Relaxed surfaces of GePb2O4 (P42/mbc)

Miller indices refer to the conventional cell with roughly a = 8.5 Å, c = 6.0 Å. A slab's termination, or an adsorbate's site, needn't be the most stable one. Unless it was free, the lattice is the bulk crystal's, which may come from another functional.

A (111) slab (12 Ge, 48 O and 24 Pb atoms), relaxed in r2SCAN:
84
Lattice="10.4233 0 0 3.3493 9.8705 0 0 0 27.6336" pbc="T T F"
O 2.609 5.233 7.337
Pb 6.676 3.505 7.436
Pb 10.839 5.246 7.613
O 5.351 1.79 7.795
O 10.822 9.21 8.355
Pb 3.242 1.346 8.469
O 5.291 4.903 8.554
Ge 6.384 0.625 8.793
Ge 3.529 5.135 8.788
Pb 5.628 7.439 8.827
O 7.607 2.104 8.891
O 8.037 9.44 8.855
O 10.571 3.661 9.197
Pb 9.761 1.649 9.621
O 11.211 6.019 9.629
O 3.792 6.631 9.787
O 2.802 3.947 9.881
Pb 11.343 8.166 10.271
O 6.229 0.556 10.635
O 3.587 1.056 10.594
Ge 11.49 4.453 10.667
Pb 8.25 5.909 10.731
Ge 7.986 9.342 10.728
O 9.158 7.879 10.822
O 6.38 8.194 10.776
O 8.836 2.32 11.486
O 11.345 2.787 11.608
Pb 6.679 2.594 11.688
O 9.935 4.86 11.817
Pb 4.289 5.36 11.786
O 2.096 5.367 11.957
Pb 2.819 1.842 12.471
O 7.186 6.551 12.604
O 7.724 9.346 12.613
Ge 6.212 8.173 12.713
Ge 9.833 3.201 12.79
O 5.173 9.753 12.768
O 4.525 7.253 12.986
Pb 13.439 9.417 13.039
O 6.895 1.407 13.554
O 8.149 3.663 13.661
Pb 11.487 6.032 13.788
Pb 9.735 9.177 13.846
O 9.724 1.676 13.972
O 10.978 3.932 14.079
Pb 7.783 5.793 14.594
O 6.274 7.956 14.648
Ge 8.04 2.138 14.844
O 5.626 5.457 14.866
Ge 4.587 7.036 14.92
O 3.075 5.864 15.021
O 3.613 8.659 15.03
Pb 4.63 3.497 15.162
O 8.702 9.842 15.676
O 7.937 0.479 15.817
Pb 6.51 9.85 15.848
Pb 11.194 2.745 15.946
O 6.528 2.552 16.025
O 9.037 3.019 16.147
O 12.064 7.33 16.811
Ge 2.813 5.867 16.905
O 4.418 7.015 16.858
Pb 12.972 9.3 16.902
Ge 6.383 0.886 16.966
O 3.863 4.283 17.04
O 11.643 4.782 16.999
Pb 9.879 7.044 17.363
O 4.648 1.392 17.752
O 7.006 8.579 17.847
Pb 8.112 3.69 18.013
O 10.011 9.19 18.004
O 7.302 1.678 18.437
O 10.266 3.235 18.742
Ge 3.921 0.204 18.846
Ge 11.489 4.713 18.841
O 2.762 5.769 18.779
Pb 5.171 7.771 18.807
O 2.159 0.436 19.08
Pb 4.208 3.993 19.164
O 10.4 5.999 19.278
O 2.098 3.549 19.839
Pb 7.033 0.093 20.02
Pb 0.774 1.834 20.198
O 4.841 0.106 20.296

A (110) slab (8 Ge, 32 O and 16 Pb atoms), relaxed in r2SCAN:
56
Lattice="5.9085 0 0 0 12.1437 0 0 0 26.3085" pbc="T T F"
Pb 2.954 7.615 7.544
Pb 0 10.6 7.544
O 1.477 9.108 8.081
O 4.431 9.108 8.081
Pb 2.954 0.574 8.744
Pb 0 5.498 8.744
O 2.954 2.916 9.045
O 0 3.156 9.045
O 2.954 7.752 9.806
O 0 10.463 9.806
Ge 1.477 9.108 10.003
Ge 4.431 9.108 10.003
O 0 7.909 10.056
O 2.954 10.306 10.056
O 1.503 1.147 10.243
O 4.405 1.147 10.243
Ge 1.477 3.036 10.245
Ge 4.431 3.036 10.245
O 1.451 4.925 10.243
O 4.458 4.925 10.243
Pb 0 0.116 11.395
Pb 2.954 5.956 11.395
O 0 2.861 11.575
O 2.954 3.211 11.575
O 1.477 9.108 11.857
O 4.431 9.108 11.857
Pb 0 7.873 12.915
Pb 2.954 10.342 12.915
Pb 2.954 1.802 13.393
Pb 0 4.27 13.393
O 1.477 3.036 14.452
O 4.431 3.036 14.452
O 2.954 8.933 14.734
O 0 9.283 14.734
Pb 2.954 6.188 14.914
Pb 0 12.028 14.914
O 1.451 7.219 16.066
O 4.458 7.219 16.066
Ge 1.477 9.108 16.064
Ge 4.431 9.108 16.064
O 1.503 10.996 16.066
O 4.405 10.996 16.066
O 2.954 1.838 16.253
Ge 1.477 3.036 16.306
Ge 4.431 3.036 16.306
O 0 4.234 16.253
O 0 1.681 16.503
O 2.954 4.391 16.503
O 0 8.988 17.264
O 2.954 9.228 17.264
Pb 0 6.646 17.565
Pb 2.954 11.57 17.565
O 1.477 3.036 18.227
O 4.431 3.036 18.227
Pb 0 1.544 18.765
Pb 2.954 4.528 18.765

A (100) slab (8 Ge, 32 O and 16 Pb atoms), relaxed in r2SCAN:
56
Lattice="5.9085 0 0 0 8.5869 0 0 0 33.1659" pbc="T T F"
Pb 2.954 4.164 7.449
O 1.515 3.161 8.735
O 4.394 3.161 8.735
Pb 0 1.67 9.103
O 2.954 5.256 9.37
O 0 5.276 9.561
Ge 1.488 4.34 10.238
Ge 4.42 4.34 10.238
O 0 3.086 10.908
O 2.954 3.392 11.12
Pb 0 7.088 11.248
Pb 2.954 1.058 11.475
O 1.43 5.481 11.697
O 4.478 5.481 11.697
O 1.49 1.24 13.074
O 4.419 1.24 13.074
Pb 2.954 5.423 13.249
Pb 0 2.825 13.266
O 2.954 7.698 13.446
O 0 7.544 13.626
Ge 1.47 8.506 14.419
Ge 4.439 8.506 14.419
O 0 0.931 15.231
O 2.954 0.723 15.406
Pb 0 5.576 15.614
Pb 2.954 3.014 15.809
O 1.476 7.175 15.757
O 4.433 7.175 15.757
O 1.476 2.881 17.409
O 4.433 2.881 17.409
Pb 2.954 7.307 17.357
Pb 0 1.282 17.552
O 2.954 5.016 17.76
O 0 5.225 17.935
Ge 1.47 4.213 18.747
Ge 4.439 4.213 18.747
O 0 3.251 19.54
O 2.954 3.404 19.72
Pb 2.954 1.129 19.917
Pb 0 7.118 19.9
O 1.49 5.533 20.092
O 4.419 5.533 20.092
O 1.43 1.187 21.469
O 4.478 1.187 21.469
Pb 2.954 5.352 21.691
Pb 0 2.794 21.918
O 2.954 7.686 22.046
O 0 7.379 22.258
Ge 1.488 0.047 22.928
Ge 4.42 0.047 22.928
O 0 0.983 23.605
O 2.954 0.963 23.795
Pb 0 5.963 24.062
O 1.515 7.455 24.431
O 4.394 7.455 24.431
Pb 2.954 8.458 25.717

A (101) slab (12 Ge, 48 O and 24 Pb atoms), relaxed in r2SCAN with the first 28 atoms held:
84
Lattice="8.5869 0 0 0 10.4233 0 0 0 28.1041" pbc="T T F"
O 7.255 0.072 12.08
O 5.276 2.682 12.078
O 5.625 5.284 12.08
O 7.777 7.751 12.175
Pb 1.361 2.377 12.287
Pb 5.474 7.44 12.39
Ge 4.293 4.187 12.835
Ge 0 9.398 12.835
Pb 1.18 6.145 13.281
Pb 5.654 0.785 13.383
O 3.483 5.834 13.495
O 0.983 0.48 13.593
O 2.962 3.089 13.59
O 1.332 8.301 13.59
O 7.255 1.747 14.514
O 5.625 6.959 14.514
O 7.604 9.568 14.511
O 5.104 4.214 14.609
Pb 2.933 9.263 14.721
Pb 7.407 3.903 14.823
Ge 0 0.65 15.269
Ge 4.293 5.861 15.269
Pb 3.113 2.608 15.715
Pb 7.226 7.671 15.817
O 0.81 2.297 15.929
O 2.962 4.764 16.024
O 3.311 7.366 16.027
O 1.332 9.976 16.024
O 4.767 1.924 6.832
O 7.754 7.007 7.088
Pb 5.227 3.968 7.391
Pb 0.442 8.934 7.43
Pb 1.437 2.886 7.545
O 5.828 9.819 7.513
O 7.522 4.08 7.739
Ge 4.596 0.585 7.913
O 1.37 5.118 8
Ge 8.268 5.624 8.08
O 2.976 10.347 8.159
Pb 5.839 7.79 8.277
O 2.994 3.096 8.949
O 1.362 7.873 9.026
O 7.491 8.774 9.439
O 5.068 1.034 9.639
O 5.373 3.677 9.582
Pb 2.926 5.723 9.671
O 7.737 6.185 9.709
Pb 7.434 0.547 9.95
Pb 3.009 9.62 10.345
Ge 4.085 2.588 10.377
Ge 0.163 7.702 10.456
Pb 7.046 4.102 10.921
O 2.921 1.341 11.1
O 1.396 6.5 11.144
O 0.819 9.394 11.13
O 3.253 4.053 11.296
O 5.334 5.995 16.808
O 7.768 0.654 16.974
O 7.191 3.548 16.96
O 5.666 8.707 17.004
Pb 1.541 5.945 17.183
Ge 8.424 2.346 17.648
Ge 4.501 7.46 17.727
Pb 5.578 0.428 17.759
Pb 1.153 9.501 18.154
O 0.85 3.862 18.395
Pb 5.661 4.325 18.433
O 3.214 6.371 18.522
O 3.519 9.014 18.466
O 1.096 1.273 18.665
O 7.225 2.175 19.078
O 5.593 6.952 19.155
Pb 2.748 2.258 19.827
O 5.611 10.124 19.945
Ge 0.319 4.424 20.024
O 7.217 4.93 20.104
Ge 3.991 9.462 20.191
O 1.065 5.968 20.365
O 2.759 0.229 20.592
Pb 7.15 7.162 20.559
Pb 8.145 1.114 20.674
Pb 3.36 6.08 20.713
O 0.833 3.041 21.016
O 3.82 8.124 21.272

A (101) slab (20 Ge, 80 O and 40 Pb atoms), relaxed in r2SCAN with the first 28 atoms held:
140
Lattice="8.5869 0 0 0 10.4233 0 0 0 37.8392" pbc="T T F"
O 7.255 3.422 16.948
O 5.276 6.031 16.945
O 5.625 8.633 16.948
O 7.777 0.677 17.043
Pb 1.361 5.726 17.155
Pb 5.474 0.366 17.257
Ge 0 2.324 17.703
Ge 4.293 7.536 17.703
Pb 1.18 9.494 18.148
Pb 5.654 4.134 18.251
O 3.483 9.183 18.362
O 1.332 1.227 18.458
O 0.983 3.829 18.46
O 2.962 6.439 18.458
O 7.604 2.494 19.379
O 7.255 5.096 19.381
O 5.625 10.308 19.381
O 5.104 7.564 19.477
Pb 2.933 2.189 19.589
Pb 7.407 7.252 19.691
Ge 0 3.999 20.136
Ge 4.293 9.211 20.136
Pb 3.113 5.957 20.582
Pb 7.226 0.597 20.684
O 0.81 5.646 20.796
O 3.311 0.292 20.894
O 1.332 2.902 20.891
O 2.962 8.113 20.891
O 4.486 2.03 6.9
O 7.762 7.016 7.046
Pb 2.1 2.296 7.375
Pb 5.216 4.143 7.411
Pb 0.438 8.894 7.357
O 5.764 9.829 7.392
O 7.384 4.158 7.657
Ge 4.657 0.618 7.941
O 1.379 5.111 7.935
Ge 8.311 5.586 8.002
O 2.944 0.142 8.165
Pb 5.901 7.791 8.274
O 1.429 7.955 8.999
O 2.917 3.084 9.136
O 7.567 8.837 9.331
O 5.177 1.077 9.604
O 5.355 3.745 9.58
Pb 2.864 5.623 9.563
O 7.769 6.223 9.635
Pb 7.562 0.589 9.951
Pb 2.998 9.571 10.331
Ge 4.142 2.607 10.443
Ge 0.2 7.711 10.402
Pb 7.094 4.117 10.862
O 1.444 6.522 11.091
O 0.868 9.42 11.133
O 3.062 1.272 11.178
O 3.288 4.045 11.41
O 7.224 0.022 12
O 5.336 2.679 12.024
O 7.797 7.766 12.035
O 5.723 5.227 12.157
Pb 1.484 2.337 12.29
Pb 5.465 7.37 12.353
Ge 8.582 9.379 12.838
Ge 4.34 4.165 12.93
Pb 1.238 6.051 13.211
Pb 5.619 0.771 13.325
O 3.518 5.814 13.543
O 0.954 0.444 13.604
O 1.275 8.22 13.6
O 3.093 2.923 13.678
O 7.231 1.722 14.499
O 5.622 6.986 14.496
O 7.567 9.547 14.473
O 5.141 4.219 14.667
Pb 2.886 9.24 14.675
Pb 7.441 3.877 14.82
Ge 8.566 0.639 15.26
Ge 4.301 5.875 15.293
Pb 3.105 2.596 15.824
Pb 7.227 7.673 15.805
O 0.801 2.288 15.922
O 2.952 4.768 16.017
O 3.315 7.372 16.033
O 1.307 9.954 16.014
O 5.635 1.555 21.822
O 7.279 6.793 21.825
O 5.271 9.374 21.807
O 7.786 4.035 21.917
Pb 5.482 3.727 22.015
Pb 1.36 9.074 22.034
Ge 4.286 0.448 22.547
Ge 0.02 5.684 22.579
Pb 1.145 2.446 23.019
O 3.445 2.104 23.172
Pb 5.701 7.506 23.164
O 1.356 4.601 23.34
O 2.965 9.76 23.343
O 1.019 7.2 23.367
O 5.494 3.401 24.162
O 7.633 5.879 24.235
O 7.312 8.527 24.239
O 5.069 0.509 24.296
Pb 2.968 5.552 24.515
Pb 7.349 0.272 24.628
Ge 4.247 2.158 24.909
Ge 0.005 7.368 25.002
Pb 7.103 3.986 25.549
Pb 3.122 9.377 25.486
O 2.864 1.096 25.682
O 3.251 3.644 25.816
O 1.362 6.302 25.839
O 0.79 8.981 25.804
O 5.299 2.278 26.429
O 5.524 5.051 26.661
O 7.719 7.326 26.706
O 7.143 10.224 26.748
Pb 1.493 2.206 26.977
Ge 4.445 3.716 27.396
Ge 8.387 9.036 27.437
Pb 5.589 7.176 27.509
Pb 1.025 5.734 27.888
O 0.818 0.101 28.204
O 3.41 5.247 28.235
Pb 5.722 0.7 28.277
O 3.232 2.578 28.259
O 1.02 7.91 28.508
O 5.67 3.239 28.703
O 7.158 8.791 28.84
Pb 2.686 8.955 29.565
O 5.643 6.181 29.675
Ge 0.276 0.737 29.837
O 7.208 1.212 29.904
Ge 3.93 5.705 29.899
O 1.203 2.165 30.182
Pb 3.371 2.18 30.429
O 2.823 6.918 30.447
Pb 6.486 4.027 30.465
Pb 8.149 7.852 30.482
O 0.824 9.731 30.793
O 4.1 4.293 30.94

A (221) slab (16 Ge, 64 O and 32 Pb atoms), relaxed in r2SCAN with the first 50 atoms held:
112
Lattice="12.1437 0 0 6.0718 13.2857 0 0 0 27.6946" pbc="T T F"
Pb 12.016 4.287 11.395
O 3.036 5.895 11.497
Ge 3.036 2.407 11.822
O 7.224 2.407 11.822
Ge 9.108 2.407 11.822
O 10.991 2.407 11.822
O 9.108 12.204 12.147
Pb 12.016 0.527 12.249
O 9.23 0.514 12.275
O 4.304 3.776 12.389
Pb 7.868 10.422 12.384
O 1.768 3.665 12.606
Pb 16.419 10.305 12.611
Pb 6.199 6.915 12.745
O 8.986 6.928 12.72
O 15.18 8.523 12.847
Ge 3.036 5.034 13.172
O 7.224 5.034 13.172
Ge 9.108 5.034 13.172
O 10.991 5.034 13.172
O 3.036 1.546 13.497
O 8.986 3.141 13.625
Pb 6.199 3.154 13.599
O 13.912 6.404 13.739
Pb 10.347 13.049 13.734
O 4.304 6.292 13.956
Pb 13.94 12.933 13.961
Pb 12.016 9.542 14.095
O 9.23 9.555 14.07
O 15.18 11.151 14.197
O 7.224 7.662 14.522
Ge 9.108 7.662 14.522
O 10.991 7.662 14.522
Ge 15.18 7.662 14.522
O 3.036 4.174 14.848
Pb 12.016 5.782 14.95
O 9.23 5.769 14.975
Pb 1.797 2.391 15.084
O 4.304 9.032 15.089
Pb 10.347 2.275 15.311
O 13.912 8.92 15.306
Pb 6.199 12.17 15.445
O 8.986 12.183 15.42
O 9.108 0.493 15.547
O 7.224 10.29 15.873
Ge 9.108 10.29 15.873
O 10.991 10.29 15.873
Ge 15.18 10.29 15.873
O 15.18 6.801 16.198
Pb 6.199 8.41 16.3
Pb 10.154 12.165 7.544
O 8.936 10.351 7.808
O 16.675 10.364 8.32
Pb 17.438 12.499 8.363
Pb 5.163 8.293 8.555
O 2.862 0.423 8.722
O 15.232 12.368 8.796
Pb 1.539 2.116 8.92
O 13.444 10.173 8.98
Ge 15.122 10.505 9.329
Ge 8.302 10.133 9.395
O 7.095 8.819 9.547
O 10.545 12.029 9.695
Pb 6.526 1.637 9.892
O 15.647 8.764 9.985
O 7.74 11.688 10.048
O 8.946 1.662 10.07
O 2.991 3.281 10.123
Pb 4.498 4.815 10.299
Pb 9.043 7.223 10.509
Ge 9.188 13.023 10.47
O 17.076 13.008 10.461
Ge 15.157 13.135 10.512
O 13.276 12.994 10.585
O 9.322 9.442 10.732
Pb 12.287 11.016 10.714
O 1.695 1.209 10.987
O 15.084 11.217 11.039
O 4.226 1.107 11.19
Pb 14.001 7.753 11.183
O 9.232 4.339 11.433
O 8.983 8.358 16.262
Pb 4.214 4.944 16.511
O 13.989 11.59 16.505
O 3.131 1.479 16.656
O 16.521 11.488 16.707
Pb 5.929 1.68 16.981
O 8.893 3.255 16.963
O 11.012 12.988 17.109
Pb 9.173 5.473 17.186
Ge 9.131 12.848 17.183
O 7.211 12.974 17.234
Ge 15.1 12.959 17.224
Pb 13.717 7.881 17.396
O 10.475 1.009 17.647
O 15.224 9.415 17.571
O 9.269 11.035 17.624
O 2.568 3.933 17.709
Pb 11.69 11.06 17.802
O 7.67 0.668 17.999
O 11.12 3.878 18.147
Ge 9.914 2.563 18.3
Ge 3.094 2.192 18.366
O 4.771 2.524 18.715
Pb 16.677 10.58 18.774
O 2.984 0.328 18.899
O 15.354 12.274 18.972
Pb 13.053 4.404 19.139
Pb 0.778 0.198 19.332
O 1.54 2.332 19.374
O 9.28 2.345 19.886
Pb 8.061 0.531 20.151

A (201) slab (12 Ge, 48 O and 24 Pb atoms), relaxed in r2SCAN:
84
Lattice="8.5869 0 0 0 14.6074 0 0 0 25.2582" pbc="T T F"
O 7.841 1.178 7.235
O 5.04 8.481 7.235
Pb 6.264 2.457 8.001
Pb 6.616 9.761 8.001
Pb 6.986 6.24 8.546
Pb 5.894 13.543 8.546
Ge 0.182 0.905 8.702
Ge 4.111 8.208 8.702
Pb 2.759 5.289 8.825
Pb 1.534 12.592 8.825
O 1.857 0.152 8.877
O 1.048 2.581 8.859
O 2.436 7.456 8.877
O 3.245 9.885 8.859
O 7.343 4.103 8.959
O 5.538 11.407 8.959
O 4.775 6.49 9.174
O 8.105 13.794 9.174
O 7.497 1.73 9.902
O 5.383 9.034 9.902
Pb 2.974 1.666 10.199
Ge 0.049 3.385 10.189
Pb 1.319 8.97 10.199
Ge 4.245 10.689 10.189
O 0.999 5.038 10.294
O 3.294 12.342 10.294
O 7.403 6.604 10.647
O 5.477 13.908 10.647
O 1.168 2.354 11.363
O 3.126 9.657 11.363
O 7.715 4.074 11.71
O 5.166 11.378 11.71
Pb 7.117 0.312 11.778
Pb 5.413 3.903 11.772
Ge 0.051 5.808 11.79
Pb 5.764 7.616 11.778
Pb 7.467 11.207 11.772
Ge 4.243 13.112 11.79
O 3.27 0.16 11.996
O 1.024 7.463 11.996
O 5.514 1.757 12.257
O 7.367 9.06 12.257
O 1.22 5.011 13.001
O 3.073 12.315 13.001
O 7.563 6.608 13.262
O 5.317 13.912 13.262
Ge 4.344 0.96 13.468
O 3.421 2.694 13.549
Pb 1.12 2.865 13.486
Pb 2.823 6.456 13.48
Ge 8.536 8.263 13.468
O 0.872 9.997 13.549
Pb 3.174 10.169 13.486
Pb 1.47 13.76 13.48
O 5.461 4.414 13.895
O 7.419 11.718 13.895
O 3.11 0.163 14.611
O 1.184 7.467 14.611
O 5.293 1.73 14.964
O 7.587 9.034 14.964
Ge 4.342 3.383 15.069
Pb 7.268 5.102 15.059
Ge 8.538 10.687 15.069
Pb 5.613 12.405 15.059
O 3.204 5.038 15.356
O 1.09 12.341 15.356
O 0.481 0.278 16.084
O 3.812 7.582 16.084
O 3.049 2.665 16.3
O 1.244 9.969 16.3
Pb 7.053 1.479 16.433
O 5.342 4.187 16.399
O 6.15 6.616 16.381
Pb 5.828 8.783 16.433
O 7.539 11.49 16.399
O 6.73 13.92 16.381
Ge 4.475 5.863 16.556
Ge 8.405 13.167 16.556
Pb 2.693 0.528 16.712
Pb 1.6 7.832 16.712
Pb 1.971 4.311 17.258
Pb 2.323 11.614 17.258
O 3.547 5.59 18.023
O 0.746 12.894 18.023

A (112) slab (16 Ge, 64 O and 32 Pb atoms), relaxed in r2SCAN with the first 40 atoms held:
112
Lattice="12.1437 0 0 0 13.5048 0 0 0 25.1529" pbc="T T F"
O 1.152 0.501 11.248
Ge 3.036 0.501 11.248
O 4.92 0.501 11.248
Ge 9.108 0.501 11.248
Pb 1.797 3.992 11.192
Ge 3.036 7.254 11.248
O 7.224 7.254 11.248
Ge 9.108 7.254 11.248
O 10.991 7.254 11.248
Pb 10.347 10.745 11.192
Pb 10.347 3.763 11.304
Pb 1.797 10.515 11.304
O 3.158 2.288 12.022
Pb 5.944 2.262 12.034
Pb 6.199 9.014 12.034
O 8.986 9.04 12.022
O 3.036 5.56 12.072
O 9.108 12.312 12.072
O 10.376 1.257 12.523
O 1.768 8.01 12.523
O 7.84 1.038 12.63
O 4.304 7.79 12.63
Pb 0.128 0.033 13.119
O 2.914 0.008 13.131
O 9.108 3.488 13.081
O 9.23 6.76 13.131
Pb 12.016 6.786 13.119
O 3.036 10.24 13.081
Pb 4.275 5.285 13.849
Pb 7.868 12.037 13.849
O 1.152 1.794 13.905
Ge 3.036 1.794 13.905
O 4.92 1.794 13.905
Ge 9.108 1.794 13.905
Ge 3.036 8.546 13.905
O 7.224 8.546 13.905
Ge 9.108 8.546 13.905
O 10.991 8.546 13.905
Pb 7.868 5.055 13.961
Pb 4.275 11.808 13.961
Pb 11.253 4.765 6.705
Pb 0.891 11.517 6.705
O 9.49 0.083 7.515
O 2.654 6.836 7.515
O 10.43 6.548 7.814
O 1.714 13.301 7.814
O 9.483 4.107 7.97
O 2.661 10.86 7.97
O 0.646 4.758 8.213
O 11.497 11.51 8.213
O 7.445 6.372 8.27
O 4.699 13.124 8.27
Pb 8.237 1.748 8.354
Pb 3.907 8.5 8.354
Pb 4.276 2.389 8.532
Pb 7.868 9.141 8.532
Ge 2.121 5.619 8.615
Ge 9.035 5.71 8.57
Ge 10.022 12.372 8.615
Ge 3.109 12.462 8.57
O 3.145 4.266 9.204
O 8.999 11.018 9.204
Pb 0.413 1.116 9.256
Pb 11.731 7.868 9.256
O 2.799 1.39 9.612
O 9.345 8.142 9.612
O 7.714 0.213 10.009
O 4.43 6.966 10.009
Pb 6.168 5.638 10.074
O 1.639 6.459 10.141
Pb 5.976 12.391 10.074
O 10.504 13.211 10.141
O 9.279 2.134 10.291
O 2.864 8.886 10.291
O 9.058 5.549 10.387
O 3.086 12.302 10.387
O 2.986 3.498 14.766
O 9.158 10.251 14.766
O 8.936 0.161 14.862
O 3.207 6.914 14.862
O 7.711 2.589 15.012
O 4.432 9.341 15.012
O 10.502 2.082 15.144
Pb 0.096 3.409 15.079
O 1.642 8.834 15.144
Pb 12.048 10.162 15.079
O 3.273 0.906 15.54
O 8.871 7.658 15.54
Pb 5.659 1.18 15.897
O 9.216 4.782 15.949
Pb 6.484 7.932 15.897
O 2.927 11.534 15.949
Ge 8.193 3.428 16.538
Ge 3.951 10.181 16.538
Ge 2.963 3.338 16.582
Pb 10.348 6.659 16.621
Ge 9.181 10.09 16.582
Pb 1.796 13.411 16.621
Pb 9.978 0.547 16.799
Pb 2.165 7.3 16.799
O 1.373 2.676 16.882
O 6.718 4.29 16.94
O 10.771 9.428 16.882
O 5.426 11.043 16.94
O 3.411 4.94 17.182
O 8.733 11.693 17.182
O 4.358 2.499 17.339
O 7.786 9.252 17.339
O 8.726 2.212 17.638
O 3.418 8.964 17.638
Pb 5.181 4.283 18.448
Pb 6.963 11.035 18.448
